Relaxed surfaces of RbTaCu2Se4 (I-4m2)

Miller indices refer to the conventional cell with roughly a = 17.9 Å, c = 5.6 Å. A slab's termination, or an adsorbate's site, needn't be the most stable one. Unless it was free, the lattice is the bulk crystal's, which may come from another functional.

A (110) slab (8 Cu, 4 Rb, 16 Se and 4 Ta atoms), relaxed in r2SCAN+rVV10:
32
Lattice="5.6743 0 0 2.8372 12.7511 0 0 0 28.6511" pbc="T T F"
Rb 4.347 11.481 8.28
Se 1.42 1.444 10.145
Se 4.222 4.161 10.092
Se 4.26 8.613 10.095
Se 7.117 11.392 10.155
Ta 5.642 2.853 11.473
Ta 2.841 9.933 11.507
Cu 5.665 9.973 11.535
Cu 0.037 0.027 11.569
Cu 2.83 2.826 11.552
Rb 4.226 6.359 12.704
Se 4.267 1.424 12.933
Se 1.374 4.254 12.909
Se 7.097 8.539 12.9
Se 4.239 11.34 12.952
Cu 5.67 2.829 14.317
Cu 2.832 9.922 14.334
Se 1.402 1.411 15.699
Se 4.211 8.497 15.742
Se 7.104 11.328 15.718
Se 4.26 4.213 15.751
Rb 7.063 6.392 15.947
Cu 2.827 2.778 17.116
Ta 5.679 2.818 17.144
Cu 5.667 9.925 17.099
Cu 2.874 12.724 17.082
Ta 2.805 9.898 17.178
Se 4.28 1.359 18.497
Se 4.257 11.307 18.506
Se 1.423 4.138 18.556
Se 7.059 8.59 18.559
Rb 1.51 1.27 20.371

A (211) slab (24 Cu, 12 Rb, 48 Se and 12 Ta atoms), relaxed in r2SCAN+rVV10 with the first 58 atoms held:
96
Lattice="13.0629 0 0 -1.8486 15.219 0 0 0 33.234" pbc="T T F"
Cu 9.712 3.533 12.591
Se 8.046 5.286 12.727
Cu 2.735 0.332 12.803
Se 1.066 2.085 12.924
Se 10.149 10.773 13.179
Rb 4.683 13.891 13.158
Ta 8.45 12.51 13.324
Cu 2.118 4.179 13.582
Rb 5.915 2.84 13.748
Se 0.447 5.964 13.736
Cu 11.214 12.871 13.823
Se 9.542 14.622 13.945
Se 2.55 11.451 14.189
Ta 0.916 13.182 14.355
Se 10.765 3.289 14.772
Ta 9.066 5.061 14.873
Rb 0.006 9.309 14.902
Se 3.802 0.074 14.982
Se 6.816 11.963 14.974
Cu 11.831 5.372 15.404
Se 10.151 7.137 15.536
Cu 7.871 14.046 15.618
Se 8.029 0.594 15.779
Se 3.183 3.948 15.776
Ta 1.532 5.732 15.903
Se -0.783 12.612 16.003
Cu 9.095 2.691 16.424
Se 7.415 4.456 16.556
Se 2.552 7.786 16.564
Rb 9.359 10.445 16.645
Cu 0.263 14.727 16.664
Se 0.44 1.271 16.813
Cu 8.48 6.557 17.231
Cu 1.503 3.356 17.444
Se 6.813 8.31 17.368
Se -0.167 5.109 17.565
Rb 5.299 1.696 17.799
Se 8.917 13.796 17.82
Ta 9.066 0.315 17.964
Cu 0.886 7.203 18.222
Rb 4.683 5.863 18.389
Se -0.786 8.988 18.377
Cu 11.831 0.676 18.464
Se 10.158 2.426 18.586
Se 1.318 14.475 18.829
Ta 1.532 0.987 18.996
Se 9.532 6.312 19.412
Ta 7.834 8.085 19.513
Rb -1.226 12.333 19.543
Se 2.569 3.098 19.623
Se 5.583 14.987 19.615
Cu 10.598 8.395 20.045
Se 8.919 10.16 20.177
Cu 8.487 1.851 20.259
Se 6.797 3.617 20.42
Se 1.951 6.971 20.417
Ta 0.3 8.756 20.543
Se 12.896 0.417 20.643
Se 9.414 2.176 7.982
Cu 11.057 0.609 8.222
Se 1.701 2.933 9.128
Rb 7.009 0.057 9.174
Se 12.073 0.242 10.251
Ta 10.339 2.052 10.251
Cu 0.023 2.404 10.757
Se 11.375 4.117 10.904
Se 4.469 0.899 11.211
Ta 2.782 2.691 11.227
Se 7.331 12.829 11.207
Cu 8.424 14.894 11.8
Se 8.636 1.463 11.89
Se 3.759 4.76 11.907
Rb 10.573 7.379 11.971
Se -0.211 13.486 12.133
Cu 1.415 11.845 12.216
Cu 7.842 5.708 21.047
Se 6.177 7.451 21.13
Rb 7.676 13.085 21.169
Cu 0.904 2.54 21.326
Se 12.281 4.277 21.444
Se 1.286 10.834 21.374
Cu 0.315 6.358 22.066
Se 11.623 8.032 22.206
Se 9.504 1.53 22.44
Rb 4.039 4.925 22.486
Ta 7.862 3.313 22.589
Cu -0.274 9.933 22.772
Cu 10.633 3.592 23.094
Se 9.045 5.444 23.152
Se 1.976 2.323 23.483
Ta 0.297 4.058 23.672
Rb 12.395 0.387 24.124
Se 1.323 6.142 24.245
Se 6.238 2.881 24.348
Cu 7.493 4.753 24.707
Se 11.674 3.43 25.266

A (211) slab (40 Cu, 20 Rb, 80 Se and 20 Ta atoms), relaxed in r2SCAN+rVV10 with the first 58 atoms held:
160
Lattice="13.0629 0 0 -1.8486 15.219 0 0 0 42.5154" pbc="T T F"
Cu 8.48 6.557 17.231
Cu 1.503 3.356 17.444
Se 6.813 8.31 17.368
Se -0.167 5.109 17.565
Rb 5.299 1.696 17.799
Se 8.917 13.796 17.82
Ta 9.066 0.315 17.964
Cu 0.886 7.203 18.222
Rb 4.683 5.863 18.389
Se -0.786 8.988 18.377
Cu 11.831 0.676 18.464
Se 10.158 2.426 18.586
Se 1.318 14.475 18.829
Ta 1.532 0.987 18.996
Se 9.532 6.312 19.412
Ta 7.834 8.085 19.513
Rb -1.226 12.333 19.543
Se 2.569 3.098 19.623
Se 5.583 14.987 19.615
Cu 10.598 8.395 20.045
Se 8.919 10.16 20.177
Cu 8.487 1.851 20.259
Se 6.797 3.617 20.42
Se 1.951 6.971 20.417
Ta 0.3 8.756 20.543
Se 12.896 0.417 20.643
Cu 7.863 5.715 21.065
Se 6.183 7.479 21.197
Se 1.32 10.81 21.205
Cu 0.879 2.532 21.304
Rb 8.127 13.469 21.286
Se 12.27 4.295 21.454
Cu 7.247 9.581 21.872
Se 5.581 11.333 22.008
Cu 0.27 6.38 22.084
Se 11.664 8.133 22.206
Rb 4.067 4.72 22.44
Se 9.533 1.601 22.461
Ta 7.834 3.339 22.605
Cu -0.346 10.226 22.863
Rb 3.45 8.887 23.03
Se 11.045 12.011 23.017
Cu 10.598 3.7 23.104
Se 8.926 5.45 23.226
Se 1.934 2.279 23.47
Ta 0.3 4.011 23.636
Se 8.3 9.336 24.053
Rb 12.453 0.138 24.183
Ta 6.601 11.108 24.154
Se 6.199 2.791 24.256
Se 1.337 6.122 24.264
Cu 9.366 11.419 24.685
Se 7.686 13.184 24.818
Cu 7.255 4.875 24.899
Se 5.564 6.641 25.061
Se 0.718 9.995 25.058
Ta -0.933 11.78 25.184
Se 11.663 3.441 25.284
Se 9.392 2.192 7.983
Cu 11.033 0.622 8.215
Se 1.699 2.874 9.107
Rb 7.011 0.039 9.204
Se 12.048 0.248 10.244
Ta 10.334 2.074 10.244
Cu 0.025 2.391 10.756
Se 11.402 4.133 10.876
Se 4.48 0.924 11.242
Ta 2.779 2.7 11.211
Se 7.274 12.852 11.152
Se 3.728 4.806 11.832
Cu 8.385 14.904 11.784
Se 8.639 1.514 11.897
Rb 10.631 7.394 11.952
Cu 1.3 11.948 12.121
Se -0.299 13.599 12.16
Cu 9.749 3.592 12.567
Se 8.076 5.343 12.717
Cu 2.763 0.385 12.857
Se 1.08 2.118 12.93
Se 10.124 10.749 13.159
Ta 8.414 12.479 13.246
Rb 4.716 14.02 13.259
Cu 2.141 4.219 13.542
Rb 5.857 2.96 13.707
Se 0.46 5.996 13.732
Cu 11.167 12.83 13.835
Se 9.504 14.591 13.921
Se 2.501 11.415 13.99
Ta 0.862 13.21 14.342
Se 10.775 3.306 14.761
Ta 9.079 5.076 14.871
Se 6.802 11.942 14.939
Se 3.786 0.046 15.025
Rb -0.054 9.289 15.015
Cu 11.846 5.387 15.393
Se 10.16 7.147 15.542
Cu 7.86 14.013 15.605
Se 8.041 0.604 15.779
Se 3.18 3.95 15.769
Ta 1.533 5.736 15.896
Se -0.797 12.605 16
Cu 9.11 2.701 16.417
Se 7.423 4.461 16.545
Se 2.556 7.79 16.571
Rb 9.325 10.455 16.618
Cu 0.246 14.707 16.678
Se 0.438 1.27 16.814
Cu 6.632 8.741 25.715
Se 4.954 10.515 25.842
Se 0.103 13.837 25.818
Rb 8.844 1.209 25.886
Cu -0.364 5.561 25.94
Se 11.029 7.324 26.098
Cu 5.996 12.641 26.505
Se 4.321 14.406 26.625
Cu -0.961 9.409 26.735
Se 10.434 11.171 26.848
Se 8.281 4.606 27.092
Rb 2.829 7.752 27.106
Ta 6.598 6.35 27.256
Cu -1.573 13.28 27.478
Se 9.849 15.098 27.619
Rb 2.229 11.911 27.69
Rb 5.219 2.449 27.812
Cu 9.361 6.716 27.75
Se 7.675 8.458 27.881
Se 0.683 5.279 28.106
Ta 12.128 7.036 28.283
Se 7.045 12.414 28.671
Rb 11.08 3.19 28.841
Ta 5.344 14.188 28.806
Se 4.967 5.78 28.903
Se 0.11 9.14 28.906
Cu 8.122 14.528 29.236
Se 8.271 1.057 29.375
Cu 5.974 7.905 29.537
Se -0.503 13.072 29.641
Se 4.27 9.662 29.704
Ta 10.905 14.814 29.795
Se 10.427 6.475 29.92
Cu 5.326 11.781 30.284
Se 3.685 13.563 30.416
Se 0.663 1.678 30.621
Cu 11.473 8.596 30.591
Se 9.798 10.347 30.675
Cu 10.909 12.419 31.293
Se 9.14 14.1 31.417
Se 6.987 7.644 31.71
Rb 1.539 10.958 31.788
Ta 5.361 9.414 31.872
Cu 12.162 0.771 32.018
Cu 8.13 9.7 32.321
Se 6.547 11.559 32.384
Se -0.562 8.361 32.763
Ta 10.851 10.124 32.918
Rb 9.753 6.407 33.346
Se -1.173 12.209 33.481
Se 3.773 8.999 33.669
Cu 5.015 10.889 33.97
Se 9.151 9.521 34.499

A (101) slab (16 Cu, 8 Rb, 32 Se and 8 Ta atoms), relaxed in r2SCAN+rVV10 with the first 27 atoms held:
64
Lattice="13.0629 0 0 0.6162 13.0484 0 0 0 27.8812" pbc="T T F"
Ta 10.299 2.898 11.828
Ta 3.381 10.15 11.828
Se 12 8.707 11.985
Se 9.264 11.576 11.985
Rb 6.531 1.549 12.164
Rb 1.855 6.451 12.164
Se 4.399 4.196 12.26
Cu 13.063 2.738 12.423
Cu 3.352 12.919 12.423
Ta 2.764 2.637 13.031
Se 11.391 1.146 13.159
Se 8.664 3.997 13.176
Se 4.401 8.466 13.176
Se 1.682 11.324 13.159
Cu 10.328 9.852 13.363
Se 8.662 8.263 14.113
Rb 11.208 6.009 14.198
Rb 6.531 10.912 14.198
Se 3.802 0.887 14.368
Se 1.065 3.756 14.368
Cu 9.719 2.279 14.519
Cu 2.735 9.601 14.519
Se 8.029 0.685 15.298
Se 1.063 7.988 15.298
Se 11.381 10.856 15.314
Cu 2.111 2.014 15.738
Ta 9.682 9.236 16.039
Cu 11.59 11.112 8.245
Se 9.976 9.538 8.588
Rb 12.366 7.111 8.951
Se 2.278 9.088 9.943
Se 9.218 1.877 9.957
Se 12.681 12.114 10.004
Cu 3.293 3.095 10.556
Ta 10.924 10.447 10.659
Se 1.641 1.56 11.06
Se 12.01 4.494 11.123
Se 5.032 11.755 11.136
Cu 0.624 10.266 11.242
Cu 10.275 0.15 11.254
Se 0.493 0.39 16.501
Se 10.8 3.268 16.454
Se 3.836 10.519 16.468
Cu 12.433 9.106 16.621
Cu 9.69 12.004 16.624
Ta 9.128 1.718 17.22
Ta 2.121 8.989 17.223
Se 10.763 7.525 17.337
Se 8.007 10.427 17.346
Rb 5.308 0.491 17.464
Se 3.118 3.077 17.671
Rb 0.388 5.203 17.726
Cu 11.897 1.575 17.818
Cu 2.243 11.735 17.806
Ta 1.581 1.413 18.483
Se 13.459 10.283 18.494
Se 10.887 12.952 18.522
Se 7.547 2.814 18.721
Se 3.054 7.311 18.771
Rb 5.442 9.732 19.438
Cu 8.753 1.157 19.718
Cu 1.448 8.642 19.707
Se 3.38 12.717 19.696
Se 12.95 2.473 19.793
